Relaxed structures from a DFT study of the etch step *AlI2 + *I → AlI3(g) (the Al is an adatom, and takes I from the terrace) on Al(111) with 0.9 I per nm² on its terrace

They can include metastable forms and reference structures, such as a clean host or a free molecule. Learned potentials proposed many of the starting structures, and made any amorphous part.

A slab (Al65I3), relaxed in r2SCAN+rVV10 with the first 32 atoms held:
68
Lattice="11.281 0 0 -5.6405 9.7696 0 0 0 22.5" pbc="T T F"
Al 0 1.628 6
Al 2.82 1.628 6
Al 5.641 1.628 6
Al 8.461 1.628 6
Al -1.41 4.071 6
Al 1.41 4.071 6
Al 4.23 4.071 6
Al 7.051 4.071 6
Al -2.82 6.513 6
Al 0 6.513 6
Al 2.82 6.513 6
Al 5.641 6.513 6
Al -4.23 8.956 6
Al -1.41 8.956 6
Al 1.41 8.956 6
Al 4.23 8.956 6
Al 1.41 0.814 8.303
Al 4.23 0.814 8.303
Al 7.051 0.814 8.303
Al 9.871 0.814 8.303
Al 0 3.257 8.303
Al 2.82 3.257 8.303
Al 5.64 3.257 8.303
Al 8.461 3.257 8.303
Al -1.41 5.699 8.303
Al 1.41 5.699 8.303
Al 4.23 5.699 8.303
Al 7.051 5.699 8.303
Al -2.82 8.141 8.303
Al 0 8.141 8.303
Al 2.82 8.141 8.303
Al 5.641 8.141 8.303
Al 0.024 0.009 10.619
Al 5.631 0 10.579
Al -1.397 2.434 10.568
Al 1.395 2.418 10.567
Al 7.048 2.447 10.566
Al 4.226 2.46 10.559
Al 0.005 4.885 10.593
Al 2.824 4.883 10.635
Al 5.622 4.882 10.575
Al 8.454 4.887 10.581
Al -4.219 7.338 10.578
Al -1.404 7.32 10.586
Al 1.406 7.313 10.591
Al 4.233 7.334 10.563
Al -2.831 9.753 10.575
Al 2.818 9.766 10.557
Al 2.862 1.62 12.807
Al 4.21 8.969 12.835
Al 5.648 1.638 12.864
Al 8.452 1.624 12.87
Al 1.361 3.978 12.867
Al -1.427 4.056 12.892
Al 7.049 4.073 12.867
Al -2.818 6.509 12.902
Al -0.014 6.516 12.911
Al 5.662 6.534 12.863
Al 2.856 6.598 12.904
Al -1.41 8.956 12.887
Al 1.391 8.971 12.884
Al -0.037 1.606 12.979
Al 4.241 4.084 13.021
Al -4.219 8.938 12.994
Al 2.012 5.311 15.015
I 0.899 0.531 15.496
I 4.115 4.108 16.034
I 0.368 6.155 16.726

A slab (Al65I3), relaxed in r2SCAN+rVV10 with the first 32 atoms held:
68
Lattice="11.281 0 0 -5.6405 9.7696 0 0 0 22.5" pbc="T T F"
Al 0 1.628 6
Al 2.82 1.628 6
Al 5.641 1.628 6
Al 8.461 1.628 6
Al -1.41 4.071 6
Al 1.41 4.071 6
Al 4.23 4.071 6
Al 7.051 4.071 6
Al -2.82 6.513 6
Al 0 6.513 6
Al 2.82 6.513 6
Al 5.641 6.513 6
Al -4.23 8.956 6
Al -1.41 8.956 6
Al 1.41 8.956 6
Al 4.23 8.956 6
Al 1.41 0.814 8.303
Al 4.23 0.814 8.303
Al 7.051 0.814 8.303
Al 9.871 0.814 8.303
Al 0 3.257 8.303
Al 2.82 3.257 8.303
Al 5.64 3.257 8.303
Al 8.461 3.257 8.303
Al -1.41 5.699 8.303
Al 1.41 5.699 8.303
Al 4.23 5.699 8.303
Al 7.051 5.699 8.303
Al -2.82 8.141 8.303
Al 0 8.141 8.303
Al 2.82 8.141 8.303
Al 5.641 8.141 8.303
Al 5.637 0.004 10.576
Al -1.408 2.443 10.555
Al 1.408 2.43 10.571
Al 7.047 2.442 10.566
Al 4.225 2.458 10.573
Al 0.008 4.886 10.587
Al 2.826 4.875 10.625
Al 5.623 4.881 10.572
Al 8.457 4.888 10.577
Al -4.214 7.325 10.56
Al -1.399 7.319 10.576
Al 1.407 7.318 10.571
Al 4.246 7.362 10.578
Al -2.815 9.761 10.572
Al 2.844 9.754 10.582
Al 5.622 9.756 10.589
Al 8.452 1.641 12.849
Al 5.68 6.52 12.839
Al 2.864 6.59 12.827
Al -0.019 1.611 12.852
Al 2.825 1.598 12.867
Al 5.634 1.633 12.87
Al 1.357 3.981 12.896
Al -1.428 4.066 12.881
Al 7.046 4.072 12.868
Al -2.811 6.506 12.887
Al -0.013 6.516 12.903
Al -4.206 8.946 12.856
Al -1.4 8.952 12.887
Al 1.4 8.969 12.86
Al 4.23 4.069 13.017
Al 4.246 8.983 13.123
Al 2.064 5.379 14.994
I 4.309 8.896 15.752
I 4.127 4.174 16.051
I 0.388 6.347 16.604

A slab (Al65I3), relaxed in r2SCAN+rVV10 with the first 32 atoms held:
68
Lattice="11.281 0 0 -5.6405 9.7696 0 0 0 22.5" pbc="T T F"
Al 0 1.628 6
Al 2.82 1.628 6
Al 5.641 1.628 6
Al 8.461 1.628 6
Al -1.41 4.071 6
Al 1.41 4.071 6
Al 4.23 4.071 6
Al 7.051 4.071 6
Al -2.82 6.513 6
Al 0 6.513 6
Al 2.82 6.513 6
Al 5.641 6.513 6
Al -4.23 8.956 6
Al -1.41 8.956 6
Al 1.41 8.956 6
Al 4.23 8.956 6
Al 1.41 0.814 8.303
Al 4.23 0.814 8.303
Al 7.051 0.814 8.303
Al 9.871 0.814 8.303
Al 0 3.257 8.303
Al 2.82 3.257 8.303
Al 5.64 3.257 8.303
Al 8.461 3.257 8.303
Al -1.41 5.699 8.303
Al 1.41 5.699 8.303
Al 4.23 5.699 8.303
Al 7.051 5.699 8.303
Al -2.82 8.141 8.303
Al 0 8.141 8.303
Al 2.82 8.141 8.303
Al 5.641 8.141 8.303
Al 0.001 0.005 10.558
Al 2.841 0.001 10.63
Al -1.41 2.447 10.569
Al 1.425 2.441 10.57
Al 4.219 2.42 10.572
Al 7.048 2.444 10.556
Al -2.812 4.887 10.571
Al 0.004 4.883 10.571
Al 2.821 4.883 10.63
Al 5.632 4.895 10.591
Al -1.421 7.34 10.577
Al 1.396 7.332 10.585
Al 4.23 7.31 10.589
Al 7.03 7.316 10.567
Al -0.021 9.759 10.571
Al 2.813 9.766 10.57
Al 5.696 1.627 12.814
Al -4.27 8.943 12.833
Al 0.007 1.631 12.875
Al 8.481 1.638 12.869
Al 4.267 3.983 12.891
Al -1.397 4.074 12.882
Al 1.409 4.066 12.911
Al 7.082 4.072 12.86
Al -2.828 6.513 12.865
Al -0.034 6.524 12.894
Al 2.763 6.583 12.897
Al 1.393 8.979 12.879
Al 4.22 8.976 12.859
Al 2.798 1.605 12.983
Al 5.641 6.511 13.016
Al -1.418 8.937 13.004
Al 3.475 5.251 15.031
I 3.669 0.437 15.501
I 5.578 6.475 16.033
I 1.875 4.393 16.776

A slab (Al65I3), relaxed in r2SCAN+rVV10 with the first 32 atoms held:
68
Lattice="11.281 0 0 -5.6405 9.7696 0 0 0 22.5" pbc="T T F"
Al 0 1.628 6
Al 2.82 1.628 6
Al 5.641 1.628 6
Al 8.461 1.628 6
Al -1.41 4.071 6
Al 1.41 4.071 6
Al 4.23 4.071 6
Al 7.051 4.071 6
Al -2.82 6.513 6
Al 0 6.513 6
Al 2.82 6.513 6
Al 5.641 6.513 6
Al -4.23 8.956 6
Al -1.41 8.956 6
Al 1.41 8.956 6
Al 4.23 8.956 6
Al 1.41 0.814 8.303
Al 4.23 0.814 8.303
Al 7.051 0.814 8.303
Al 9.871 0.814 8.303
Al 0 3.257 8.303
Al 2.82 3.257 8.303
Al 5.64 3.257 8.303
Al 8.461 3.257 8.303
Al -1.41 5.699 8.303
Al 1.41 5.699 8.303
Al 4.23 5.699 8.303
Al 7.051 5.699 8.303
Al -2.82 8.141 8.303
Al 0 8.141 8.303
Al 2.82 8.141 8.303
Al 5.641 8.141 8.303
Al 2.814 0.003 10.58
Al 5.645 0.004 10.579
Al -1.41 2.443 10.595
Al 4.23 2.431 10.55
Al 1.407 2.452 10.586
Al 7.054 2.45 10.585
Al 0.006 4.878 10.586
Al 2.811 4.88 10.581
Al 5.649 4.88 10.58
Al 8.456 4.879 10.585
Al -4.22 7.333 10.552
Al -1.41 7.321 10.58
Al 1.4 7.334 10.55
Al 4.231 7.337 10.581
Al 2.829 9.768 10.585
Al 5.632 9.768 10.586
Al 4.232 4.019 12.807
Al 2.776 6.539 12.808
Al 5.686 6.539 12.808
Al 0.001 1.627 12.908
Al 2.817 1.613 12.876
Al 5.641 1.616 12.879
Al 8.46 1.629 12.908
Al -1.409 4.072 12.908
Al -2.806 6.518 12.878
Al -0.012 6.519 12.877
Al -4.22 8.962 12.88
Al -1.41 8.956 12.885
Al 1.398 8.967 12.875
Al 1.418 4.076 13.005
Al 7.044 4.075 12.993
Al 4.229 8.947 12.998
Al 4.226 5.699 15.096
I 2.123 4.435 16.062
I 6.359 4.509 16.074
I 4.181 8.146 16.068

A slab (Al65I3), relaxed in r2SCAN+rVV10 with the first 32 atoms held:
68
Lattice="11.281 0 0 -5.6405 9.7696 0 0 0 22.5" pbc="T T F"
Al 0 1.628 6
Al 2.82 1.628 6
Al 5.641 1.628 6
Al 8.461 1.628 6
Al -1.41 4.071 6
Al 1.41 4.071 6
Al 4.23 4.071 6
Al 7.051 4.071 6
Al -2.82 6.513 6
Al 0 6.513 6
Al 2.82 6.513 6
Al 5.641 6.513 6
Al -4.23 8.956 6
Al -1.41 8.956 6
Al 1.41 8.956 6
Al 4.23 8.956 6
Al 1.41 0.814 8.303
Al 4.23 0.814 8.303
Al 7.051 0.814 8.303
Al 9.871 0.814 8.303
Al 0 3.257 8.303
Al 2.82 3.257 8.303
Al 5.64 3.257 8.303
Al 8.461 3.257 8.303
Al -1.41 5.699 8.303
Al 1.41 5.699 8.303
Al 4.23 5.699 8.303
Al 7.051 5.699 8.303
Al -2.82 8.141 8.303
Al 0 8.141 8.303
Al 2.82 8.141 8.303
Al 5.641 8.141 8.303
Al 0 0.004 10.6
Al 2.818 -0.001 10.582
Al 1.403 2.426 10.569
Al 4.227 2.444 10.573
Al 7.054 2.444 10.573
Al 9.879 2.425 10.569
Al -0.001 4.885 10.558
Al 2.83 4.898 10.569
Al 5.64 4.885 10.582
Al 8.449 4.9 10.569
Al -4.227 7.326 10.599
Al -1.429 7.33 10.569
Al 1.429 7.329 10.569
Al 4.227 7.325 10.6
Al 0 9.766 10.573
Al 2.821 9.768 10.581
Al -1.419 4.066 12.808
Al 1.42 4.065 12.811
Al 0.002 6.527 12.806
Al 2.822 1.625 12.881
Al 5.639 1.627 12.871
Al 8.457 1.622 12.878
Al 4.236 4.068 12.879
Al 7.05 4.065 12.883
Al 5.642 6.507 12.912
Al -4.228 8.958 12.913
Al -1.413 8.96 12.88
Al 1.407 8.959 12.883
Al 4.225 8.955 12.912
Al -0.002 1.624 13.016
Al -2.824 6.514 13.017
Al 2.826 6.513 13.015
Al -0.004 4.888 15.106
I -0.02 2.442 16.082
I -2.121 6.137 16.067
I 2.131 6.087 16.082
